Relaxed structures from a DFT study of these cases:
- tetrakis(dimethylamido)hafnium adsorbed on a full inhibitor layer of butylamine (bound by BuNH2 → C4H10N* + ½ H2; 2.5 per nm²) on bare Ru(0001)
- the reaction [C4H9N]H* + Hf(NMe2)4 → [C4H9N]Hf(NMe2)3* + HNMe2 (Hf(NMe2)4 = tetrakis(dimethylamido)hafnium) at a full inhibitor layer of butylamine (bound by BuNH2 → C4H10N* + ½ H2; 2.5 per nm²) on bare Ru(0001)
- the reaction Hf(NMe2)4 → C8H23HfN4* + H* (by C-H scission; Hf(NMe2)4 = tetrakis(dimethylamido)hafnium) at a full inhibitor layer of butylamine (bound by BuNH2 → C4H10N* + ½ H2; 2.5 per nm²) on bare Ru(0001)
- the reaction Hf(NMe2)4 → Hf(NMe2)3* + NMe2* (Hf(NMe2)4 = tetrakis(dimethylamido)hafnium) at a full inhibitor layer of butylamine (bound by BuNH2 → C4H10N* + ½ H2; 2.5 per nm²) on bare Ru(0001)
- tetrakis(dimethylamido)hafnium adsorbed on a full inhibitor layer of butylamine (bound by BuNH2 → C4H10N* + ½ H2; 2.5 per nm²), less one molecule per cell, on bare Ru(0001)
- the reaction Hf(NMe2)4 → C8H23HfN4* + H* (by C-H scission; Hf(NMe2)4 = tetrakis(dimethylamido)hafnium) at a full inhibitor layer of butylamine (bound by BuNH2 → C4H10N* + ½ H2; 2.5 per nm²), less one molecule per cell, on bare Ru(0001)

They can include metastable forms and reference structures, such as a clean host or a free molecule. Learned potentials proposed many of the starting structures, and made any amorphous part.

A slab (C20H54HfN7Ru100), relaxed in r2SCAN+rVV10 with the first 50 atoms held:
182
Lattice="13.485 0 0 -6.7425 11.6784 0 0 0 27.5" pbc="T T F"
Ru 0 1.557 6
Ru 2.697 1.557 6
Ru 5.394 1.557 6
Ru 8.091 1.557 6
Ru 10.788 1.557 6
Ru -1.349 3.893 6
Ru 1.348 3.893 6
Ru 4.045 3.893 6
Ru 6.742 3.893 6
Ru 9.439 3.893 6
Ru -2.697 6.229 6
Ru 0 6.229 6
Ru 2.697 6.229 6
Ru 5.394 6.229 6
Ru 8.091 6.229 6
Ru -4.046 8.564 6
Ru -1.349 8.564 6
Ru 1.348 8.564 6
Ru 4.045 8.564 6
Ru 6.742 8.564 6
Ru -5.394 10.9 6
Ru -2.697 10.9 6
Ru 0 10.9 6
Ru 2.697 10.9 6
Ru 5.394 10.9 6
Ru 1.348 0.779 8.126
Ru 4.045 0.779 8.126
Ru 6.742 0.779 8.126
Ru 9.439 0.779 8.126
Ru 12.136 0.779 8.126
Ru 0 3.114 8.126
Ru 2.697 3.114 8.126
Ru 5.394 3.114 8.126
Ru 8.091 3.114 8.126
Ru 10.788 3.114 8.126
Ru -1.349 5.45 8.126
Ru 1.348 5.45 8.126
Ru 4.045 5.45 8.126
Ru 6.742 5.45 8.126
Ru 9.439 5.45 8.126
Ru -2.697 7.786 8.126
Ru 0 7.786 8.126
Ru 2.697 7.786 8.126
Ru 5.394 7.786 8.126
Ru 8.091 7.786 8.126
Ru -4.046 10.121 8.126
Ru -1.349 10.121 8.126
Ru 1.348 10.121 8.126
Ru 4.045 10.121 8.126
Ru 6.742 10.121 8.126
Ru 10.788 1.561 10.235
Ru -1.351 3.885 10.233
Ru 1.356 3.902 10.246
Ru 6.737 3.903 10.234
Ru 5.383 6.23 10.238
Ru 8.083 6.217 10.249
Ru -4.042 8.559 10.24
Ru -1.343 8.565 10.24
Ru -5.386 10.906 10.248
Ru -2.687 10.903 10.235
Ru 2.699 10.903 10.233
Ru 5.402 10.919 10.242
Ru 5.397 1.549 10.254
Ru 0.002 1.555 10.253
Ru 2.699 1.55 10.265
Ru 8.088 1.558 10.264
Ru 4.039 3.905 10.261
Ru 9.436 3.897 10.254
Ru -2.7 6.228 10.256
Ru 0.02 6.24 10.252
Ru 2.698 6.232 10.288
Ru 1.352 8.543 10.255
Ru 4.034 8.555 10.271
Ru 6.741 8.552 10.253
Ru -0.002 10.898 10.258
Ru 4.032 0.805 12.294
Ru 6.74 0.754 12.343
Ru 9.441 0.792 12.276
Ru -0.029 3.102 12.262
Ru 2.731 3.113 12.292
Ru 5.353 3.134 12.28
Ru 8.103 3.108 12.292
Ru 10.793 3.09 12.279
Ru -1.355 5.444 12.271
Ru 4.054 5.414 12.334
Ru 9.454 5.472 12.332
Ru -2.671 7.805 12.263
Ru 0.003 7.798 12.289
Ru 5.42 7.773 12.281
Ru 8.085 7.802 12.28
Ru -4.045 10.097 12.279
Ru 1.368 10.111 12.273
Ru 4.08 10.141 12.269
Ru 6.774 10.072 12.262
Ru 1.323 0.754 12.362
Ru 12.112 0.778 12.363
Ru 1.283 5.403 12.447
Ru 6.747 5.43 12.392
Ru -1.369 10.116 12.38
Ru 2.744 7.826 12.51
H -1.37 5.132 14.339
H 4.729 10.741 14.26
C 11.97 0.056 14.396
H 8.094 3.302 14.361
N 0.978 0.55 14.543
N 6.661 0.556 14.511
H 0.028 3.126 14.502
N 0.744 5.11 14.535
C 7.06 5.241 14.539
N 9.458 5.699 14.512
C -1.518 10.239 14.547
H 5.079 8.818 14.615
H -3.68 10.047 14.638
H 6.87 10.34 14.624
H 4.582 0.627 14.722
H 8.001 7.182 14.717
N 3.021 8.218 14.686
H 1.787 3.3 14.772
H 6.363 3.254 14.755
H -3.29 6.353 14.763
H -0.611 6.717 14.757
H -2.804 8.553 14.801
H 1.325 9.431 14.804
H 2.848 10.325 14.795
H 0.703 11.639 14.767
H 1.847 0.193 14.936
H 10.032 0.795 14.925
H 0.845 1.478 14.927
H 6.841 1.465 14.924
H 9.717 4.795 14.902
C -0.55 5.64 14.921
H -0.671 9.644 14.917
H 11.426 2.829 14.982
C 0.814 3.738 15.004
C 7.289 3.797 14.977
H 6.103 5.566 14.956
C 6.593 11.355 14.969
H 3.834 3.149 15.074
C 8.156 6.146 15.054
Hf 2.499 6.183 15.074
H 4.819 7.174 15.133
C -2.781 9.607 15.12
C -1.328 11.654 15.053
C 4.397 8.187 15.205
C 2.357 9.42 15.168
C 11.03 0.751 15.39
C 11.398 2.15 15.844
H -0.767 5.417 15.976
C 3.99 3.545 16.084
H 0.623 3.681 16.088
N 3.82 4.984 16.114
H 6.569 11.312 16.073
H 5.448 0.027 16.154
H 8.206 6.168 16.157
H 0.325 8.306 16.165
H 10.926 0.11 16.283
H -1.108 2.174 16.331
H 4.427 8.51 16.254
H 2.352 9.452 16.267
H 5.002 3.256 16.387
C 7.706 3.554 16.435
H 10.669 2.527 16.566
C -2.956 9.675 16.64
H 7.783 2.485 16.655
H 8.682 3.991 16.662
H 3.299 3.031 16.777
N 1.504 6.695 16.865
H -3.81 9.072 16.958
H -3.127 10.696 16.99
H 6.987 3.988 17.132
H 5.6 5.652 17.075
C 0.5 7.717 17.065
H -2.066 9.296 17.152
C 4.518 5.561 17.253
H -0.472 7.278 17.35
H 4.133 6.556 17.489
H 2.134 4.96 17.888
H 0.77 8.417 17.874
C 1.461 5.806 18.011
H 4.384 4.947 18.154
H 0.444 5.405 18.171
H 1.734 6.328 18.943

A slab (C20H54HfN7Ru100), relaxed in r2SCAN+rVV10 with the first 50 atoms held:
182
Lattice="13.485 0 0 -6.7425 11.6784 0 0 0 27.5" pbc="T T F"
Ru 0 1.557 6
Ru 2.697 1.557 6
Ru 5.394 1.557 6
Ru 8.091 1.557 6
Ru 10.788 1.557 6
Ru -1.349 3.893 6
Ru 1.348 3.893 6
Ru 4.045 3.893 6
Ru 6.742 3.893 6
Ru 9.439 3.893 6
Ru -2.697 6.229 6
Ru 0 6.229 6
Ru 2.697 6.229 6
Ru 5.394 6.229 6
Ru 8.091 6.229 6
Ru -4.046 8.564 6
Ru -1.349 8.564 6
Ru 1.348 8.564 6
Ru 4.045 8.564 6
Ru 6.742 8.564 6
Ru -5.394 10.9 6
Ru -2.697 10.9 6
Ru 0 10.9 6
Ru 2.697 10.9 6
Ru 5.394 10.9 6
Ru 1.348 0.779 8.126
Ru 4.045 0.779 8.126
Ru 6.742 0.779 8.126
Ru 9.439 0.779 8.126
Ru 12.136 0.779 8.126
Ru 0 3.114 8.126
Ru 2.697 3.114 8.126
Ru 5.394 3.114 8.126
Ru 8.091 3.114 8.126
Ru 10.788 3.114 8.126
Ru -1.349 5.45 8.126
Ru 1.348 5.45 8.126
Ru 4.045 5.45 8.126
Ru 6.742 5.45 8.126
Ru 9.439 5.45 8.126
Ru -2.697 7.786 8.126
Ru 0 7.786 8.126
Ru 2.697 7.786 8.126
Ru 5.394 7.786 8.126
Ru 8.091 7.786 8.126
Ru -4.046 10.121 8.126
Ru -1.349 10.121 8.126
Ru 1.348 10.121 8.126
Ru 4.045 10.121 8.126
Ru 6.742 10.121 8.126
Ru 10.79 1.556 10.233
Ru -1.347 3.881 10.218
Ru 6.738 3.902 10.231
Ru 9.432 3.9 10.248
Ru -2.695 6.226 10.243
Ru 0.01 6.223 10.234
Ru 5.384 6.23 10.242
Ru 8.08 6.224 10.245
Ru -4.049 8.565 10.241
Ru -1.346 8.577 10.243
Ru -5.395 10.907 10.246
Ru -2.688 10.907 10.231
Ru 2.696 10.904 10.232
Ru 5.395 10.92 10.247
Ru -0.001 1.553 10.259
Ru 2.704 1.558 10.262
Ru 5.4 1.554 10.252
Ru 8.093 1.56 10.261
Ru 1.355 3.897 10.251
Ru 4.045 3.899 10.254
Ru 2.693 6.229 10.291
Ru 1.361 8.553 10.269
Ru 4.041 8.556 10.256
Ru 6.742 8.558 10.256
Ru 0 10.899 10.253
Ru -2.716 7.816 12.25
Ru 1.352 0.778 12.341
Ru 4.048 0.808 12.287
Ru 6.751 0.758 12.339
Ru 9.466 0.786 12.281
Ru 0.012 3.104 12.293
Ru 2.71 3.118 12.302
Ru 5.358 3.136 12.278
Ru 8.106 3.108 12.284
Ru 10.774 3.093 12.291
Ru 4.053 5.416 12.328
Ru -1.338 5.516 12.341
Ru 9.444 5.478 12.325
Ru -0.003 7.775 12.309
Ru 5.424 7.78 12.278
Ru 8.086 7.813 12.282
Ru -4.056 10.1 12.276
Ru 1.375 10.127 12.275
Ru 4.046 10.146 12.256
Ru 6.748 10.081 12.273
Ru 12.13 0.776 12.396
Ru 1.358 5.376 12.443
Ru 6.755 5.43 12.379
Ru -1.381 10.139 12.369
Ru 2.787 7.85 12.489
H -1.439 3.948 13.281
C -0.584 6.43 14.108
H -0.234 7.555 14.13
H 8.013 3.283 14.412
N 1.262 0.525 14.518
N 6.673 0.573 14.506
C 7.025 5.239 14.529
N 0.55 5.611 14.456
N 9.432 5.642 14.505
C -1.49 10.252 14.537
C 12.274 0.445 14.552
H 5.629 11.027 14.617
H 4.596 0.639 14.704
H 6.266 3.267 14.7
H 8.008 7.154 14.726
N 3.106 8.266 14.675
H 5.065 9.101 14.662
H -3.639 10.004 14.668
H -5.381 11.2 14.665
H 10.136 0.577 14.824
H -3.296 6.26 14.78
H -2.732 8.531 14.81
H 1.403 9.485 14.783
H 2.942 10.359 14.803
H 0.718 11.662 14.771
H 2.09 0.967 14.908
H 6.847 1.486 14.911
H -0.481 3.827 14.886
H 9.664 4.72 14.868
H 6.07 5.605 14.914
H -1.311 6.475 14.936
H 5.01 7.365 14.941
H -0.619 9.683 14.892
H 10.932 2.926 14.952
C 7.189 3.792 14.985
C -1.316 11.668 15.043
H 0.062 2.091 15.11
H 3.241 3.21 15.1
C 8.141 6.112 15.053
Hf 2.429 6.303 15.09
C -2.725 9.584 15.132
C 0.043 1.009 15.189
C 4.491 8.306 15.16
C 2.43 9.46 15.163
C 11.046 0.818 15.396
C 0.197 4.534 15.369
H 1.089 3.985 15.686
C 10.941 2.27 15.833
C 3.707 3.578 16.023
N 3.725 5.023 16.034
H 5.452 0.044 16.144
H 4.716 3.147 16.052
H 0.263 8.315 16.1
H 8.193 6.123 16.156
H 4.518 8.488 16.245
H 11.016 0.183 16.298
H 0.09 0.75 16.264
H -0.29 4.947 16.26
H 2.408 9.479 16.262
H 10.017 2.432 16.39
H 11.77 2.574 16.476
C 7.492 3.54 16.469
H 7.597 2.471 16.678
C -2.873 9.645 16.655
H 8.424 4.015 16.784
H 3.159 3.169 16.892
H 5.593 5.629 16.87
N 1.516 6.818 16.912
C 0.415 7.748 17.018
H -3.702 9.014 16.988
H -3.074 10.66 17.005
H 6.697 3.922 17.109
C 4.528 5.563 17.121
H -0.536 7.229 17.238
H -1.964 9.296 17.153
H 4.191 6.567 17.393
H 0.563 8.478 17.832
H 4.439 4.945 18.026
H 2.259 5.21 18.058
C 1.564 6.043 18.136
H 0.573 5.624 18.38
H 1.859 6.658 19.001

A slab (C20H54HfN7Ru100), relaxed in r2SCAN+rVV10 with the first 50 atoms held:
182
Lattice="13.485 0 0 -6.7425 11.6784 0 0 0 27.5" pbc="T T F"
Ru 0 1.557 6
Ru 2.697 1.557 6
Ru 5.394 1.557 6
Ru 8.091 1.557 6
Ru 10.788 1.557 6
Ru -1.349 3.893 6
Ru 1.348 3.893 6
Ru 4.045 3.893 6
Ru 6.742 3.893 6
Ru 9.439 3.893 6
Ru -2.697 6.229 6
Ru 0 6.229 6
Ru 2.697 6.229 6
Ru 5.394 6.229 6
Ru 8.091 6.229 6
Ru -4.046 8.564 6
Ru -1.349 8.564 6
Ru 1.348 8.564 6
Ru 4.045 8.564 6
Ru 6.742 8.564 6
Ru -5.394 10.9 6
Ru -2.697 10.9 6
Ru 0 10.9 6
Ru 2.697 10.9 6
Ru 5.394 10.9 6
Ru 1.348 0.779 8.126
Ru 4.045 0.779 8.126
Ru 6.742 0.779 8.126
Ru 9.439 0.779 8.126
Ru 12.136 0.779 8.126
Ru 0 3.114 8.126
Ru 2.697 3.114 8.126
Ru 5.394 3.114 8.126
Ru 8.091 3.114 8.126
Ru 10.788 3.114 8.126
Ru -1.349 5.45 8.126
Ru 1.348 5.45 8.126
Ru 4.045 5.45 8.126
Ru 6.742 5.45 8.126
Ru 9.439 5.45 8.126
Ru -2.697 7.786 8.126
Ru 0 7.786 8.126
Ru 2.697 7.786 8.126
Ru 5.394 7.786 8.126
Ru 8.091 7.786 8.126
Ru -4.046 10.121 8.126
Ru -1.349 10.121 8.126
Ru 1.348 10.121 8.126
Ru 4.045 10.121 8.126
Ru 6.742 10.121 8.126
Ru 10.789 1.561 10.236
Ru -1.351 3.883 10.215
Ru 1.359 3.894 10.242
Ru 6.741 3.902 10.232
Ru 9.432 3.897 10.246
Ru -2.692 6.223 10.241
Ru 0.011 6.22 10.233
Ru 5.386 6.232 10.244
Ru 8.081 6.225 10.246
Ru -4.051 8.564 10.24
Ru -1.346 8.576 10.244
Ru -5.399 10.906 10.25
Ru -2.689 10.904 10.228
Ru 2.7 10.906 10.238
Ru 5.394 10.919 10.248
Ru -0.002 1.552 10.266
Ru 2.706 1.558 10.258
Ru 5.403 1.552 10.251
Ru 8.095 1.558 10.263
Ru 4.045 3.9 10.254
Ru 2.695 6.226 10.287
Ru 1.36 8.55 10.27
Ru 4.041 8.556 10.259
Ru 6.741 8.562 10.266
Ru -0.001 10.896 10.254
Ru -2.719 7.811 12.248
Ru 1.381 0.78 12.334
Ru 4.056 0.806 12.28
Ru 6.752 0.754 12.341
Ru 9.465 0.774 12.284
Ru 0.005 3.122 12.282
Ru 2.725 3.117 12.299
Ru 5.36 3.133 12.273
Ru 8.106 3.102 12.288
Ru 10.788 3.124 12.29
Ru 4.052 5.419 12.328
Ru -1.344 5.497 12.302
Ru 9.459 5.467 12.322
Ru -0.007 7.765 12.305
Ru 5.421 7.775 12.285
Ru 8.09 7.806 12.285
Ru -4.055 10.096 12.271
Ru 1.381 10.126 12.274
Ru 4.031 10.145 12.262
Ru 6.739 10.093 12.295
Ru 1.341 5.366 12.432
Ru 6.76 5.432 12.376
Ru -1.385 10.132 12.373
Ru 12.153 0.737 12.464
Ru 2.768 7.836 12.48
H 12.112 2.344 13.323
C -0.632 6.369 14.102
H -0.284 7.484 14.139
H 8.007 3.264 14.377
N 0.499 5.532 14.427
N 1.442 0.607 14.512
N 6.654 0.564 14.51
C 7.044 5.237 14.52
N 9.452 5.626 14.501
C -1.499 10.237 14.542
H 6.038 10.78 14.545
C 12.501 0.177 14.554
H 4.575 0.623 14.701
H 6.268 3.274 14.719
H -0.601 3.76 14.75
H 8.038 7.146 14.728
N 2.994 8.205 14.681
H 4.78 9.347 14.702
H -3.644 9.918 14.671
H 2.401 10.228 14.679
H -5.02 11.322 14.685
H -3.274 6.241 14.776
H -2.689 8.487 14.837
H 0.698 11.655 14.78
H 2.192 1.202 14.853
H 6.823 1.478 14.916
H 9.683 4.701 14.857
H 6.091 5.61 14.9
H -1.359 6.391 14.929
H 5.018 7.609 14.872
H 1.102 9.064 14.91
H -0.621 9.684 14.902
H 3.657 11.595 14.924
C 7.205 3.789 14.972
C 8.165 6.101 15.049
C -1.336 11.657 15.044
H 10.724 2.375 15.088
H 3.327 3.145 15.087
Hf 2.374 6.223 15.093
C -2.716 9.544 15.145
C 0.18 0.885 15.211
H 0.034 1.96 15.186
C 4.359 8.442 15.153
C 2.137 9.277 15.169
C 0.115 4.408 15.271
C 11.267 0.308 15.459
H 0.995 3.813 15.534
C 10.924 1.715 15.94
C 3.748 3.541 16.02
N 3.731 4.985 15.993
H 5.428 0.037 16.146
H 4.766 3.138 16.097
H -0.344 4.779 16.196
H 8.215 6.104 16.153
H 0.025 8.066 16.214
H 4.379 8.566 16.247
H 0.271 0.584 16.271
H 2.225 9.397 16.258
H 4.659 11.347 16.348
C 7.568 3.533 16.442
H 11.721 2.16 16.541
H 10.026 1.688 16.563
H 7.579 2.463 16.669
H 8.561 3.913 16.693
C -2.869 9.622 16.667
H 5.596 5.624 16.807
H 3.18 3.137 16.878
N 1.425 6.643 16.928
H -3.681 8.974 17.007
H -3.097 10.636 17.002
H 6.853 4.005 17.117
C 4.529 5.574 17.057
C 0.271 7.497 17.109
H -1.952 9.306 17.171
H 4.195 6.592 17.277
H -0.629 6.914 17.377
H 0.422 8.223 17.927
H 4.435 5.005 17.992
H 2.321 5.075 18.021
C 1.573 5.854 18.136
H 0.623 5.361 18.405
H 1.853 6.476 19.002
